Relaxed point defects in Sc2Ge2O7 (Fd-3m)

Each is one defect in a periodic cell, named by the atoms that it adds and removes. Nearby atoms may have rearranged, and its site needn't be the most stable one. Unless it was free, the lattice is the bulk crystal's, which may come from another functional.

Ti in place of one Sc atom (Ge16O56Sc15Ti, charge +1), loosely relaxed in HSE06:
88
Lattice="0 9.6072 0 -9.6072 0 0 0 0 9.6072" pbc="T T T"
Ge -4.797 0.008 -0.001
Sc -4.856 4.813 0.022
Ge -0.015 4.798 0.004
Ti -0.337 0.27 0.064
O -1.268 3.647 0.803
O -5.967 8.374 0.777
O -8.573 1.123 1.136
O -1.676 1.182 1.131
O -5.652 1.173 1.215
O -3.664 3.206 1.209
O -6.391 5.965 1.198
O -3.593 6.015 1.174
O -0.8 6.062 1.163
O -8.324 7.942 1.222
O -3.578 8.815 1.186
O -8.462 4.002 1.25
O -6.06 3.57 1.619
O -1.109 8.546 1.563
Sc -7.256 9.478 2.31
Ge -4.849 2.39 2.412
Ge -7.217 4.806 2.412
Sc -2.415 4.816 2.4
Ge -9.586 7.223 2.371
Sc -4.781 7.207 2.398
Ge -2.424 9.598 2.43
Sc -9.516 2.47 2.519
O -3.621 1.201 3.171
O -8.418 6.008 3.207
O -1.225 0.819 3.602
O -6.003 1.606 3.648
O -8.004 3.605 3.624
O -4.025 3.594 3.602
O -1.204 3.627 3.623
O -6.014 5.593 3.609
O -1.213 6.452 3.551
O -8.822 8.43 3.582
O -6.021 8.4 3.572
O -3.198 8.388 3.587
O -8.442 1.237 4.016
O -3.608 5.999 3.992
Sc -4.881 0.043 4.788
Ge -0.013 0.007 4.802
Ge -7.21 2.403 4.824
Sc -2.428 2.42 4.808
Ge -4.805 4.799 4.801
Sc -0.043 4.868 4.829
Sc -7.186 7.186 4.796
Ge -2.398 7.195 4.786
O -6.009 3.608 5.612
O -1.213 8.407 5.599
O -1.607 5.956 5.933
O -6.438 1.208 6.035
O -3.623 1.189 5.993
O -0.819 1.184 6.042
O -8.399 3.19 6.037
O -3.602 4.009 6
O -8.394 6.015 6.023
O -5.591 6.008 5.998
O -3.58 7.988 6
O -8.407 8.819 5.99
O -5.98 8.421 6.381
O -1.212 3.576 6.451
Sc -2.442 9.513 7.095
Ge -9.597 2.388 7.206
Sc -4.81 2.402 7.212
Sc -7.2 4.778 7.199
Ge -2.392 4.822 7.189
Ge -4.801 7.208 7.194
Ge -7.211 9.584 7.215
Sc -9.456 7.263 7.288
O -8.487 1.114 8.042
O -3.551 6.056 7.976
O -7.899 8.276 8.316
O -6.038 0.784 8.424
O -8.824 3.558 8.444
O -6.031 3.572 8.425
O -3.22 3.648 8.392
O -1.176 5.632 8.38
O -5.951 6.37 8.416
O -3.995 8.437 8.375
O -1.172 1.635 8.522
O -1.115 8.541 8.485
O -3.64 1.252 8.81
O -8.373 5.953 8.824
Sc -7.228 2.35 9.588
Ge -2.486 2.484 9.605
Ge -7.171 7.169 9.599
Sc -2.395 7.174 9.554

Ti in place of one Sc atom (Ge16O56Sc15Ti, atomic moments summing to 0.9 μB), loosely relaxed in HSE06:
88
Lattice="0 9.6072 0 -9.6072 0 0 0 0 9.6072" pbc="T T T"
Sc -7.209 2.393 0.003
Sc -2.387 7.211 -0.001
O -1.205 3.609 0.791
O -5.997 8.401 0.789
O -8.428 1.18 1.193
O -5.604 1.196 1.202
O -1.593 1.213 1.198
O -3.605 3.194 1.202
O -8.411 4.004 1.203
O -6.412 6.002 1.2
O -3.599 6.008 1.196
O -0.789 6.018 1.19
O -8.393 8.014 1.199
O -3.589 8.816 1.193
O -6.007 3.6 1.612
O -1.163 8.444 1.572
Ge -2.395 0.006 2.394
Ge -4.807 2.399 2.402
Sc -0.014 2.392 2.39
Ge -7.207 4.8 2.402
Sc -2.408 4.805 2.405
Ge -9.601 7.213 2.393
Sc -4.801 7.204 2.4
Sc -7.219 9.591 2.393
O -3.599 1.201 3.187
O -8.407 6.008 3.188
O -1.199 0.795 3.599
O -5.997 1.609 3.614
O -7.998 3.61 3.613
O -4.009 3.604 3.6
O -1.203 3.604 3.601
O -6.004 5.598 3.601
O -1.202 6.422 3.586
O -8.812 8.408 3.598
O -6.002 8.404 3.6
O -3.185 8.405 3.588
O -8.406 1.2 4.008
O -3.601 6.004 4.003
Sc -4.802 0 4.8
Ge 0 0 4.802
Ge -7.208 2.398 4.804
Sc -2.402 2.405 4.805
Sc -9.605 4.805 4.799
Ge -4.804 4.803 4.801
Sc -7.198 7.199 4.803
Ge -2.398 7.207 4.799
O -6.005 3.601 5.6
O -1.199 8.405 5.594
O -6.422 1.203 6.017
O -3.605 1.202 6.003
O -0.795 1.2 6.003
O -8.404 3.184 6.016
O -3.603 4.009 6.002
O -8.404 6.003 6.002
O -5.597 6.004 6.001
O -1.609 5.996 5.99
O -3.608 7.997 5.991
O -8.407 8.812 6.004
O -1.202 3.597 6.416
O -6.007 8.406 6.414
Sc -2.396 0.011 7.213
Sc -4.808 2.405 7.199
Ge -0.006 2.394 7.21
Sc -7.207 4.8 7.203
Ge -2.399 4.806 7.201
Sc -9.593 7.22 7.21
Ge -4.8 7.207 7.201
Ge -7.212 9.6 7.21
O -8.444 1.162 8.031
O -3.603 6.003 7.991
O -6.018 0.79 8.412
O -1.213 1.594 8.406
O -8.816 3.589 8.411
O -6.008 3.6 8.407
O -3.195 3.605 8.402
O -1.197 5.603 8.401
O -6.001 6.411 8.403
O -8.012 8.392 8.403
O -4.004 8.412 8.399
O -1.183 8.425 8.407
O -3.609 1.204 8.814
O -8.401 5.996 8.814
Ge -4.803 0 9.605
Ti -0.009 0.009 9.598
Ge -2.406 2.406 9.605
Sc -4.803 4.806 9.602
Ge 0 4.802 9.604
Ge -7.202 7.202 9.605

Ti in place of one Sc atom (Ge16O56Sc15Ti, charge -1, atomic moments summing to 1.7 μB), relaxed in HSE06:
88
Lattice="0 9.6072 0 -9.6072 0 0 0 0 9.6072" pbc="T T T"
Sc -2.363 7.235 0.03
O -1.2 3.602 0.788
O -6.002 8.405 0.788
O -5.583 1.199 1.196
O -1.615 1.23 1.228
O -3.6 3.199 1.201
O -8.409 4.023 1.197
O -6.407 6.005 1.199
O -3.604 6.004 1.203
O -0.79 6.003 1.198
O -8.374 7.988 1.231
O -3.605 8.816 1.2
O -8.348 1.258 1.256
O -5.995 3.612 1.614
O -1.233 8.375 1.616
Ge -2.402 0 2.399
Ge -4.808 2.4 2.398
Sc -0.032 2.37 2.363
Ge -7.206 4.799 2.397
Sc -2.409 4.8 2.405
Sc -4.806 7.205 2.399
Ge 0 7.206 2.398
Sc -7.24 9.578 2.371
O -3.6 1.203 3.196
O -8.406 6.004 3.197
O -1.2 0.79 3.601
O -5.993 1.616 3.612
O -7.991 3.616 3.614
O -4.008 3.605 3.599
O -1.204 3.603 3.603
O -6.004 5.601 3.601
O -1.201 6.408 3.599
O -8.817 8.406 3.601
O -6.003 8.402 3.603
O -3.198 8.406 3.601
O -8.407 1.199 4.021
O -3.602 6.003 4.004
Ge 0.001 0 4.801
Ge -7.206 2.4 4.797
Sc -2.398 2.402 4.806
Sc -9.602 4.803 4.796
Ge -4.803 4.804 4.802
Sc -7.2 7.202 4.802
Ge -2.4 7.205 4.806
Sc -4.802 9.605 4.802
O -6.003 3.603 5.598
O -1.196 8.406 5.581
O -6.408 1.203 6.005
O -3.604 1.205 6.002
O -0.791 1.201 6
O -8.406 3.199 6.003
O -3.604 4.006 6.001
O -8.401 6.003 6
O -5.601 6.004 6.001
O -1.615 5.993 5.992
O -3.613 7.991 5.991
O -8.406 8.817 6.001
O -1.204 3.598 6.408
O -6.003 8.406 6.406
Ge -7.207 0 7.205
Sc -2.375 0.027 7.24
Sc -4.805 2.405 7.201
Ge 0.001 2.4 7.204
Sc -7.206 4.803 7.204
Ge -2.401 4.808 7.204
Sc -9.58 7.241 7.229
Ge -4.798 7.206 7.204
O -8.376 1.232 7.988
O -3.617 5.99 7.99
O -1.258 8.347 8.347
O -6.003 0.789 8.404
O -1.231 1.614 8.375
O -8.818 3.604 8.403
O -6.003 3.605 8.4
O -3.199 3.6 8.403
O -1.202 5.582 8.408
O -6.005 6.409 8.403
O -7.987 8.373 8.37
O -4.023 8.409 8.405
O -3.603 1.2 8.815
O -8.406 6.002 8.813
Ge -4.803 0 9.606
Ti -0.009 0.011 9.603
Sc -7.234 2.37 9.579
Ge -2.402 2.401 9.606
Sc -4.803 4.807 9.6
Ge 0 4.804 9.605
Ge -7.209 7.207 9.605

Hf in place of one Sc atom (Ge16HfO56Sc15, charge -1, atomic moments summing to 1.6 μB), loosely relaxed in r2SCAN:
88
Lattice="0 9.6072 0 -9.6072 0 0 0 0 9.6072" pbc="T T T"
Ge -4.81 0 0
Sc -7.167 2.456 0.091
O -1.201 3.6 0.786
O -6.009 8.409 0.789
O -8.438 1.14 1.14
O -1.602 1.15 1.146
O -8.466 7.999 1.141
O -5.595 1.211 1.217
O -3.593 3.189 1.202
O -8.399 4.013 1.213
O -6.427 6.022 1.21
O -3.619 6.003 1.205
O -0.8 6.003 1.195
O -3.607 8.815 1.202
O -5.984 3.624 1.625
O -1.166 8.448 1.59
Ge -2.402 0.001 2.396
Sc -9.53 2.434 2.44
Ge -4.788 2.411 2.41
Ge -7.197 4.82 2.407
Sc -2.39 4.808 2.39
Sc -4.805 7.211 2.402
Ge -0.001 7.21 2.391
Sc -7.164 0.094 2.452
O -3.585 1.209 3.185
O -8.411 6.014 3.186
O -1.195 0.793 3.592
O -5.983 1.625 3.624
O -7.976 3.628 3.628
O -4.005 3.609 3.604
O -1.211 3.617 3.607
O -6.004 5.606 3.608
O -1.21 6.427 3.58
O -8.813 8.413 3.589
O -6.005 8.405 3.6
O -3.187 8.406 3.591
O -8.394 1.212 4.011
O -3.608 6.005 4.004
Ge -9.605 0 4.797
Ge -7.194 2.408 4.821
Sc -2.394 2.397 4.8
Sc -9.579 4.793 4.78
Ge -4.804 4.805 4.805
Sc -7.208 7.215 4.803
Ge -2.407 7.196 4.785
Sc -4.789 9.585 4.818
O -6.001 3.607 5.605
O -1.204 8.392 5.582
O -6.428 1.205 6.02
O -3.62 1.221 6.001
O -0.798 1.196 5.998
O -8.404 3.183 6.016
O -3.603 4.01 6
O -8.389 5.995 6.007
O -5.599 6.003 6.004
O -1.618 5.987 5.981
O -3.617 7.982 5.985
O -8.405 8.807 5.996
O -1.206 3.586 6.42
O -6.01 8.407 6.42
Sc -0.086 7.166 7.136
Sc -4.804 2.388 7.224
Ge -0.002 2.395 7.205
Sc -7.21 4.798 7.215
Ge -2.405 4.79 7.195
Ge -4.814 7.199 7.202
Sc -2.438 9.539 7.159
Ge -7.212 9.606 7.209
O -8.468 1.141 7.996
O -3.612 5.991 7.984
O -6.009 0.795 8.408
O -1.166 1.594 8.443
O -8.816 3.59 8.41
O -5.999 3.608 8.403
O -3.188 3.595 8.401
O -1.2 5.591 8.385
O -6.008 6.422 8.407
O -8.002 8.442 8.441
O -4.01 8.403 8.396
O -1.145 8.426 8.434
O -3.614 1.209 8.819
O -8.394 5.988 8.816
Sc -2.444 7.173 9.545
Hf -0.022 0.005 9.604
Ge -2.402 2.4 9.605
Sc -4.79 4.801 9.599
Ge 0 4.802 9.602
Ge -7.21 7.208 9.604

Hf in place of one Sc atom (Ge32HfO112Sc31, charge +1), relaxed in r2SCAN:
176
Lattice="-9.6072 0 9.6072 0 9.6072 9.6072 -9.6072 9.6072 0" pbc="T T T"
Sc -4.804 4.803 -0.001
O -1.584 1.164 1.164
O -3.595 3.186 1.203
O -6.42 6.012 1.203
O -8.447 8.021 1.16
Sc -2.404 4.805 2.403
Sc -4.802 7.204 2.403
O -3.595 1.203 3.187
O -8.405 6.012 3.185
O -4.012 3.601 3.601
O -1.198 3.601 3.601
O -6.007 5.596 3.602
O -8.808 8.413 3.586
O -6.006 8.41 3.602
O -10.801 10.406 3.587
O -3.604 6.003 4.008
O -8.403 10.81 4.003
Sc -2.404 2.403 4.805
Ge -4.806 4.802 4.802
Sc 0 4.801 4.802
Ge -12.008 7.205 4.804
Sc -7.203 7.203 4.806
Ge -9.608 9.605 4.798
Sc -4.805 9.606 4.803
Ge -7.205 12.01 4.808
O -6.006 3.601 5.596
O -10.807 8.406 5.592
O -6.421 1.203 6.011
O -8.404 3.185 6.011
O -3.604 4.008 6.003
O -11.215 6.001 6.001
O -8.404 6 6.001
O -5.598 6.003 6.004
O -1.607 6.007 6.007
O -13.212 7.998 6.002
O -3.599 7.999 6.008
O -8.404 8.813 5.996
O -13.213 10.809 6.002
O -10.4 10.809 5.997
O -6.412 10.807 6.002
O -8.408 12.802 6.002
O -6.003 8.406 6.411
O -10.808 13.21 6.41
Sc -4.802 2.403 7.204
Ge -12.009 4.804 7.205
Sc -7.204 4.804 7.204
Ge -2.404 4.798 7.203
Ge -14.41 7.205 7.206
Sc -9.606 7.204 7.204
Ge -4.809 7.203 7.204
Sc -0.019 7.178 7.175
Sc -12.01 9.607 7.204
Ge -7.206 9.606 7.204
Sc -2.436 9.58 7.178
Ge -9.608 12.008 7.204
Sc -4.806 12.009 7.203
Sc -7.205 14.408 7.203
O -8.45 1.156 8.019
O -13.212 6.001 7.999
O -3.599 6.007 8
O -8.405 10.808 7.997
O -8.807 3.586 8.412
O -6.004 3.603 8.411
O -10.807 5.592 8.406
O -6.003 6.41 8.406
O -13.622 8.406 8.406
O -10.811 8.404 8.403
O -8 8.402 8.402
O -4.003 8.405 8.401
O -1.184 8.422 8.42
O -15.629 10.408 8.413
O -5.999 10.399 8.403
O -10.812 11.214 8.403
O -12.803 13.21 8.406
O -8.816 13.214 8.404
O -6.002 13.212 8.403
O -10.811 15.21 8.403
O -8.404 5.997 8.814
O -13.218 10.81 8.815
O -3.589 10.801 8.807
O -8.412 15.624 8.806
Ge -9.608 4.798 9.605
Sc -4.802 4.806 9.605
Sc -12.01 7.204 9.608
Ge -7.206 7.205 9.606
Ge -14.417 9.606 9.605
Sc -9.608 9.606 9.606
Ge -4.8 9.607 9.607
Sc -16.779 12.04 9.634
Ge -12.01 12.008 9.607
Sc -7.205 12.008 9.605
Ge -2.405 12.01 9.606
Ge -9.606 14.413 9.607
Sc -12.024 16.781 9.594
Ge -7.204 16.809 9.607
O -10.801 3.587 10.406
O -15.628 8.413 10.406
O -6 8.404 10.398
O -10.81 13.215 10.399
O -8.402 4.003 10.809
O -13.213 6.001 10.81
O -10.399 5.997 10.809
O -6.411 6.003 10.807
O -8.406 7.998 10.808
O -13.218 8.814 10.81
O -3.593 8.808 10.804
O -18.029 10.791 10.789
O -15.211 10.812 10.81
O -11.216 10.809 10.809
O -8.406 10.808 10.808
O -5.595 10.808 10.806
O -13.212 12.803 10.807
O -8.407 13.62 10.807
O -13.208 15.611 10.804
O -10.409 15.625 10.799
O -10.812 8.402 11.214
O -15.616 13.205 11.214
O -6.002 13.212 11.214
O -10.777 18.045 11.189
Ge -7.204 4.809 12.011
Ge -9.608 7.205 12.007
Sc -4.806 7.204 12.008
Sc -16.787 9.627 12.038
Ge -12.01 9.606 12.008
Sc -7.206 9.605 12.008
Ge -2.405 9.606 12.01
Sc -19.202 12.032 12.031
Ge -14.404 12.01 12.01
Sc -9.609 12.008 12.009
Ge -4.805 12.008 12.008
Sc -12.013 14.406 12.011
Ge -7.207 14.409 12.007
Ge -9.608 16.81 12.01
O -8.407 6.003 12.802
O -13.212 10.807 12.803
O -10.808 6.41 13.21
O -12.804 8.406 13.211
O -8.817 8.404 13.214
O -6.003 8.404 13.211
O -10.81 10.398 13.214
O -15.616 11.213 13.205
O -6.002 11.214 13.212
O -17.608 13.206 13.206
O -13.616 13.209 13.21
O -10.811 13.21 13.212
O -8 13.212 13.212
O -15.612 15.205 13.21
O -10.811 16.026 13.201
O -12.795 18.011 13.203
O -8.407 10.807 13.62
O -13.21 15.612 13.618
Ge -12.011 7.202 14.404
Sc -7.205 7.202 14.407
Ge -9.607 9.608 14.414
Sc -4.803 9.606 14.409
Sc -12.01 12.007 14.41
Ge -7.206 12.007 14.408
Ge -14.41 14.411 14.412
Sc -9.608 14.41 14.41
O -10.811 8.402 15.21
O -15.612 13.209 15.205
O -8.413 8.805 15.624
O -13.211 10.801 15.612
O -10.408 10.802 15.623
O -13.21 13.617 15.612
O -18.018 15.61 15.61
O -15.204 15.612 15.612
O -10.811 13.202 16.026
O -15.618 18.01 16.026
Ge -7.202 9.606 16.808
Ge -9.608 12.011 16.808
O -12.794 13.202 18.011
O -15.619 16.027 18.011
O -17.629 18.048 18.048
O -10.77 11.192 18.051
Hf -9.602 9.609 19.203

Hf in place of one Sc atom (Ge16HfO56Sc15, atomic moments summing to 0.8 μB), loosely relaxed in HSE06:
88
Lattice="0 9.6072 0 -9.6072 0 0 0 0 9.6072" pbc="T T T"
Hf -9.571 0.029 0.005
Sc -7.154 2.45 0.033
Ge -2.392 2.405 0.002
Ge -7.201 7.213 0.003
O -1.2 3.621 0.8
O -5.983 8.405 0.802
O -8.383 1.223 1.219
O -5.592 1.206 1.2
O -1.569 1.192 1.186
O -3.594 3.19 1.199
O -8.402 4.014 1.2
O -6.417 6.014 1.201
O -3.613 5.994 1.188
O -0.789 6.027 1.187
O -8.417 8.036 1.185
O -3.581 8.818 1.191
O -6.005 3.602 1.601
O -1.128 8.48 1.62
Ge -2.39 0.005 2.4
Sc -9.575 2.448 2.441
Ge -4.793 2.404 2.402
Ge -7.203 4.813 2.402
Sc -2.402 4.814 2.387
Ge -9.604 7.216 2.399
Sc -4.794 7.212 2.38
Sc -7.161 0.036 2.451
O -3.594 1.201 3.181
O -8.412 6.009 3.181
O -1.2 0.805 3.618
O -6.009 1.608 3.594
O -8 3.597 3.593
O -4.015 3.602 3.595
O -1.205 3.607 3.604
O -6.011 5.593 3.599
O -1.204 6.42 3.583
O -8.801 8.404 3.617
O -5.999 8.402 3.605
O -3.187 8.406 3.586
O -8.4 1.202 4.011
O -3.611 5.997 3.989
Ge -9.603 0.001 4.814
Ge -7.202 2.405 4.81
Sc -2.394 2.384 4.817
Ge -4.811 4.797 4.794
Sc -0.021 4.822 4.803
Sc -7.218 7.207 4.815
Ge -2.415 7.192 4.776
Sc -4.782 9.58 4.81
O -6.007 3.6 5.589
O -1.214 8.389 5.589
O -6.42 1.202 6.009
O -3.62 1.195 5.983
O -0.787 1.194 6.021
O -8.406 3.186 6.008
O -3.61 3.996 5.995
O -8.413 5.986 5.982
O -5.611 5.998 5.996
O -1.632 5.961 5.956
O -3.645 7.973 5.956
O -8.412 8.818 6.023
O -1.206 3.586 6.418
O -6.017 8.403 6.418
Ge -7.199 0.004 7.208
Ge -9.602 2.407 7.208
Sc -4.793 2.382 7.206
Sc -7.226 4.816 7.209
Ge -2.414 4.782 7.189
Ge -4.823 7.192 7.191
Sc -0.122 7.175 7.16
Sc -2.43 9.491 7.169
O -8.419 1.188 8.031
O -3.637 5.969 7.973
O -5.984 0.806 8.401
O -8.802 3.622 8.4
O -5.998 3.609 8.401
O -3.186 3.59 8.401
O -1.216 5.597 8.385
O -6.016 6.421 8.402
O -4.009 8.39 8.388
O -1.119 1.622 8.482
O -7.979 8.491 8.485
O -1.124 8.474 8.495
O -3.584 1.199 8.817
O -8.406 6.022 8.816
Sc -2.432 7.173 9.499
Ge -4.787 0.002 9.605
Ge -9.605 4.82 9.604
Sc -4.79 4.813 9.584

Hf in place of one Sc atom (Ge16HfO56Sc15, charge -1, atomic moments summing to 1.6 μB), loosely relaxed in HSE06:
88
Lattice="0 9.6072 0 -9.6072 0 0 0 0 9.6072" pbc="T T T"
Ge -4.811 0.003 0.001
Sc -7.164 2.461 0.118
O -1.203 3.606 0.785
O -6.007 8.41 0.794
O -8.424 1.126 1.138
O -1.608 1.147 1.142
O -8.465 7.997 1.143
O -5.593 1.217 1.222
O -3.589 3.19 1.203
O -8.391 4.02 1.212
O -6.423 6.026 1.207
O -3.619 5.992 1.204
O -0.795 5.999 1.195
O -3.611 8.816 1.201
O -5.97 3.641 1.63
O -1.162 8.453 1.598
Ge -2.399 0.001 2.396
Sc -9.497 2.437 2.439
Ge -4.782 2.415 2.415
Ge -7.194 4.827 2.411
Sc -2.381 4.805 2.382
Sc -4.807 7.219 2.386
Ge -0.002 7.212 2.389
Sc -7.158 0.112 2.457
O -3.583 1.207 3.184
O -8.411 6.016 3.185
O -1.197 0.79 3.598
O -5.972 1.63 3.635
O -7.971 3.647 3.647
O -4.003 3.609 3.607
O -1.208 3.628 3.622
O -6.002 5.612 3.608
O -1.207 6.423 3.577
O -8.812 8.41 3.593
O -5.991 8.407 3.615
O -3.189 8.407 3.59
O -8.385 1.21 4.015
O -3.609 6.002 3.998
Ge -7.191 2.411 4.826
Sc -2.386 2.389 4.803
Sc -9.582 4.79 4.781
Ge -4.805 4.805 4.805
Sc -7.217 7.223 4.804
Ge -2.411 7.191 4.779
Ge -9.606 9.606 4.798
Sc -4.79 9.585 4.819
O -6 3.608 5.608
O -1.206 8.383 5.582
O -6.425 1.203 6.022
O -3.629 1.212 5.981
O -0.795 1.198 5.995
O -8.407 3.186 6.016
O -3.604 4.006 5.998
O -8.402 5.988 5.988
O -5.609 6.002 6.003
O -1.626 5.973 5.968
O -3.642 7.974 5.961
O -8.404 8.806 5.994
O -1.205 3.583 6.42
O -6.015 8.408 6.419
Sc -0.108 7.161 7.139
Ge -7.216 0 7.212
Sc -4.805 2.378 7.228
Ge -0.002 2.392 7.206
Sc -7.22 4.801 7.225
Ge -2.409 4.784 7.19
Ge -4.822 7.196 7.196
Sc -2.437 9.502 7.164
O -8.471 1.141 7.994
O -3.632 5.974 7.976
O -6.007 0.794 8.407
O -8.815 3.596 8.408
O -5.989 3.619 8.406
O -3.189 3.594 8.403
O -1.207 5.589 8.379
O -6.013 6.421 8.408
O -7.998 8.446 8.444
O -4.02 8.396 8.394
O -1.12 8.423 8.448
O -1.159 1.604 8.452
O -3.618 1.211 8.818
O -8.396 5.989 8.81
Sc -2.449 7.17 9.503
Hf -0.03 0.019 9.606
Ge -2.402 2.4 9.605
Sc -4.795 4.806 9.6
Ge -0.001 4.804 9.601
Ge -7.215 7.213 9.605
